Relaxed structures from a DFT study of the ligand transfer F* + SiCl4 → Cl* + SiFCl3, which hands Cl to a top Al atom (originally bonded to 2 O and 2 F) on amorphous Al2O3 with 7.2 F per nm²

They can include metastable forms and reference structures, such as a clean host or a free molecule. Learned potentials proposed many of the starting structures, and made any amorphous part.

A slab (Al36Cl4F8H6O53Si), relaxed in r2SCAN+rVV10 with the first 52 atoms held:
108
Lattice="10.3634 0 0 -0.0736 10.699 0 0 0 27.5" pbc="T T F"
H 0.559 4.656 6
H 9.607 0.713 6.199
H 5.632 10.403 6.731
O 0.467 5.129 6.829
O 9.748 10.666 6.761
H 9.216 6.821 7.071
O 5.081 10.394 7.52
H 5.85 3.325 7.611
H 1.074 0.032 7.696
O 8.667 6.339 7.703
O 9.895 2.857 7.856
O 7.309 9.059 7.923
O 7.394 1.112 8.008
O 5.21 2.731 8.013
O 2.407 3.369 8.13
Al 9.449 4.684 8.081
Al 1.776 5.05 8.104
O 2.843 6.349 8.106
Al 8.641 10.293 8.097
O 1.708 0.529 8.281
Al 1.059 2.227 8.485
Al 5.694 1.061 8.626
O 7.882 4.029 8.639
O 9.609 8.793 8.656
Al 8.473 2.212 8.85
Al 5.698 9.097 8.78
Al 8.071 7.672 8.858
O 3.776 9.044 9.201
Al 3.864 3.176 9.336
O 0.419 4.942 9.326
O 9.387 0.712 9.424
Al 3.141 7.388 9.432
O 4.031 1.361 9.509
O 6.329 7.542 9.528
Al 2.936 10.63 9.5
O 5.972 10.427 9.972
Al 6.879 4.149 10.114
O 0.801 2.328 10.245
O 5.134 4.168 10.174
Al 10.305 8.272 10.16
O 1.593 7.613 10.329
O 9.011 7.104 10.36
O 7.605 2.534 10.503
O 2.728 4.054 10.619
Al 0.226 0.58 10.739
O 4.096 6.629 10.674
Al 0.954 4.024 10.781
O 1.936 10.629 10.955
O 7.274 5.504 11.122
Al 5.875 6.843 11.183
O 9.971 9.604 11.252
Al 4.009 4.947 11.604
Al 5.909 10.121 11.65
Al 8.885 5.896 11.692
O 10.037 4.499 11.906
Al 1.988 7.335 12.033
Al 8.097 1.856 12.079
O 9.798 1.275 12.248
O 6.332 8.452 12.202
O 2.373 5.741 12.42
O 6.959 0.582 12.542
O 5.288 5.872 12.577
O 4.437 10.58 12.578
O 0.32 7.498 12.704
Al 2.591 10.45 12.688
Al 10.045 9.179 12.933
O 2.828 8.543 13.023
O 8.04 3.178 13.233
O 3.72 3.943 13.178
O 2.322 1.518 13.266
O 8.704 5.899 13.517
O 0.947 10.206 13.553
Al 0.559 1.233 13.682
Al 9.626 4.153 13.75
Al 5.529 0.529 13.936
Al 7.024 8.542 13.9
O 8.758 8.619 13.919
Al 2.442 4.948 14.032
O 5.489 2.275 14.098
Al 3.64 2.439 14.095
Al 5.212 5.908 14.288
Al 10.166 6.801 14.314
O 0.692 5.23 14.383
O 0.009 2.647 14.543
Al 6.935 3.134 14.637
Al 2.88 7.924 14.697
O 3.526 6.269 14.79
O 6.498 7.114 14.774
O 6.529 10.063 14.776
F 9.499 0.28 15.05
F 3.995 0.754 14.96
O 6.244 4.705 15.05
Al 7.724 5.791 15.173
F 1.178 7.73 15.16
F 2.732 3.474 15.266
O 8.661 4.263 15.443
Al 7.907 0.127 15.749
O 7.697 1.894 15.745
F 3.693 8.956 15.677
F 9.119 6.794 15.784
Al 9.31 2.718 15.984
F 7.956 10.043 17.187
F 9.994 2.414 17.442
Cl 4.246 4.838 17.882
Cl 7.441 5.692 17.973
Cl 5.123 8.014 18.207
Si 5.566 6.126 18.705
Cl 5.635 5.874 20.7

A slab (Al36Cl4F8H6O53Si), relaxed in r2SCAN+rVV10 with the first 52 atoms held:
108
Lattice="10.3634 0 0 -0.0736 10.699 0 0 0 27.5" pbc="T T F"
H 0.559 4.656 6
H 9.607 0.713 6.199
H 5.632 10.403 6.731
O 0.467 5.129 6.829
O 9.748 10.666 6.761
H 9.216 6.821 7.071
O 5.081 10.394 7.52
H 5.85 3.325 7.611
H 1.074 0.032 7.696
O 8.667 6.339 7.703
O 9.895 2.857 7.856
O 7.309 9.059 7.923
O 7.394 1.112 8.008
O 5.21 2.731 8.013
O 2.407 3.369 8.13
Al 9.449 4.684 8.081
Al 1.776 5.05 8.104
O 2.843 6.349 8.106
Al 8.641 10.293 8.097
O 1.708 0.529 8.281
Al 1.059 2.227 8.485
Al 5.694 1.061 8.626
O 7.882 4.029 8.639
O 9.609 8.793 8.656
Al 8.473 2.212 8.85
Al 5.698 9.097 8.78
Al 8.071 7.672 8.858
O 3.776 9.044 9.201
Al 3.864 3.176 9.336
O 0.419 4.942 9.326
O 9.387 0.712 9.424
Al 3.141 7.388 9.432
O 4.031 1.361 9.509
O 6.329 7.542 9.528
Al 2.936 10.63 9.5
O 5.972 10.427 9.972
Al 6.879 4.149 10.114
O 0.801 2.328 10.245
O 5.134 4.168 10.174
Al 10.305 8.272 10.16
O 1.593 7.613 10.329
O 9.011 7.104 10.36
O 7.605 2.534 10.503
O 2.728 4.054 10.619
Al 0.226 0.58 10.739
O 4.096 6.629 10.674
Al 0.954 4.024 10.781
O 1.936 10.629 10.955
O 7.274 5.504 11.122
Al 5.875 6.843 11.183
O 9.971 9.604 11.252
Al 4.009 4.947 11.604
Al 5.913 10.12 11.649
Al 8.885 5.897 11.693
O 10.038 4.502 11.906
Al 1.988 7.334 12.035
Al 8.099 1.857 12.077
O 9.799 1.276 12.245
O 6.337 8.451 12.2
O 2.373 5.74 12.422
O 6.961 0.581 12.544
O 5.286 5.874 12.577
O 4.438 10.575 12.575
O 0.319 7.496 12.704
Al 2.591 10.449 12.688
Al 10.048 9.177 12.932
O 2.832 8.537 13.032
O 8.042 3.18 13.229
O 3.72 3.942 13.178
O 2.319 1.514 13.271
O 8.701 5.901 13.519
O 0.953 10.201 13.547
Al 0.551 1.227 13.688
Al 9.628 4.159 13.749
Al 5.526 0.524 13.935
Al 7.027 8.535 13.897
O 8.763 8.615 13.925
Al 2.439 4.946 14.034
O 5.486 2.269 14.096
Al 3.637 2.438 14.094
Al 5.208 5.905 14.288
Al 10.157 6.808 14.32
O 0.689 5.237 14.386
O 0.014 2.657 14.541
Al 6.932 3.131 14.626
Al 2.876 7.918 14.706
O 3.523 6.263 14.798
O 6.495 7.112 14.77
O 6.532 10.058 14.773
F 9.506 0.3 14.971
F 3.996 0.74 14.959
O 6.239 4.698 15.041
Al 7.718 5.79 15.178
F 1.171 7.734 15.165
F 2.729 3.473 15.264
O 8.657 4.266 15.446
Al 7.929 0.132 15.707
O 7.705 1.893 15.731
F 3.682 8.935 15.709
F 9.105 6.796 15.793
Al 9.314 2.726 15.981
F 8.067 10.051 17.136
F 9.99 2.385 17.433
Cl 7.202 5.522 17.911
Cl 5.503 8.334 18.037
Si 6.764 7.172 19.079
Cl 8.482 8.093 19.542
Cl 5.869 6.465 20.743

A slab (Al36Cl4F8H6O53Si), relaxed in r2SCAN+rVV10 with the first 52 atoms held:
108
Lattice="10.3634 0 0 -0.0736 10.699 0 0 0 27.5" pbc="T T F"
H 0.559 4.656 6
H 9.607 0.713 6.199
H 5.632 10.403 6.731
O 0.467 5.129 6.829
O 9.748 10.666 6.761
H 9.216 6.821 7.071
O 5.081 10.394 7.52
H 5.85 3.325 7.611
H 1.074 0.032 7.696
O 8.667 6.339 7.703
O 9.895 2.857 7.856
O 7.309 9.059 7.923
O 7.394 1.112 8.008
O 5.21 2.731 8.013
O 2.407 3.369 8.13
Al 9.449 4.684 8.081
Al 1.776 5.05 8.104
O 2.843 6.349 8.106
Al 8.641 10.293 8.097
O 1.708 0.529 8.281
Al 1.059 2.227 8.485
Al 5.694 1.061 8.626
O 7.882 4.029 8.639
O 9.609 8.793 8.656
Al 8.473 2.212 8.85
Al 5.698 9.097 8.78
Al 8.071 7.672 8.858
O 3.776 9.044 9.201
Al 3.864 3.176 9.336
O 0.419 4.942 9.326
O 9.387 0.712 9.424
Al 3.141 7.388 9.432
O 4.031 1.361 9.509
O 6.329 7.542 9.528
Al 2.936 10.63 9.5
O 5.972 10.427 9.972
Al 6.879 4.149 10.114
O 0.801 2.328 10.245
O 5.134 4.168 10.174
Al 10.305 8.272 10.16
O 1.593 7.613 10.329
O 9.011 7.104 10.36
O 7.605 2.534 10.503
O 2.728 4.054 10.619
Al 0.226 0.58 10.739
O 4.096 6.629 10.674
Al 0.954 4.024 10.781
O 1.936 10.629 10.955
O 7.274 5.504 11.122
Al 5.875 6.843 11.183
O 9.971 9.604 11.252
Al 4.009 4.947 11.604
Al 5.909 10.123 11.648
Al 8.886 5.895 11.691
O 10.037 4.499 11.906
Al 1.993 7.338 12.037
Al 8.096 1.858 12.079
O 9.797 1.276 12.247
O 6.33 8.454 12.196
O 2.375 5.742 12.422
O 6.956 0.585 12.543
O 5.287 5.87 12.575
O 4.435 10.581 12.573
O 0.324 7.498 12.708
Al 2.589 10.452 12.689
Al 10.046 9.178 12.932
O 2.834 8.54 13.038
O 8.038 3.18 13.234
O 3.72 3.938 13.175
O 2.314 1.518 13.27
O 8.706 5.9 13.518
O 0.95 10.203 13.549
Al 0.548 1.228 13.69
Al 9.625 4.155 13.75
Al 5.522 0.525 13.936
Al 7.023 8.542 13.89
O 8.755 8.626 13.918
Al 2.443 4.943 14.032
O 5.483 2.269 14.111
Al 3.634 2.436 14.094
Al 5.211 5.905 14.286
Al 10.17 6.799 14.317
O 0.693 5.229 14.385
O 0.008 2.654 14.547
Al 6.932 3.131 14.635
Al 2.888 7.916 14.712
O 3.526 6.257 14.796
O 6.496 7.113 14.756
O 6.529 10.062 14.77
F 9.508 0.295 14.997
F 3.986 0.733 14.952
O 6.24 4.702 15.05
Al 7.721 5.797 15.172
F 1.181 7.728 15.168
F 2.73 3.472 15.265
O 8.655 4.27 15.45
Al 7.924 0.127 15.714
O 7.705 1.891 15.74
F 3.716 8.907 15.723
F 9.112 6.798 15.783
Al 9.311 2.731 15.99
F 8.035 10.023 17.136
F 9.987 2.405 17.446
Cl 6.935 5.769 17.82
Cl 9.498 7.633 18.856
Si 7.635 7.042 19.3
Cl 6.354 8.578 19.439
Cl 7.627 5.961 21.003
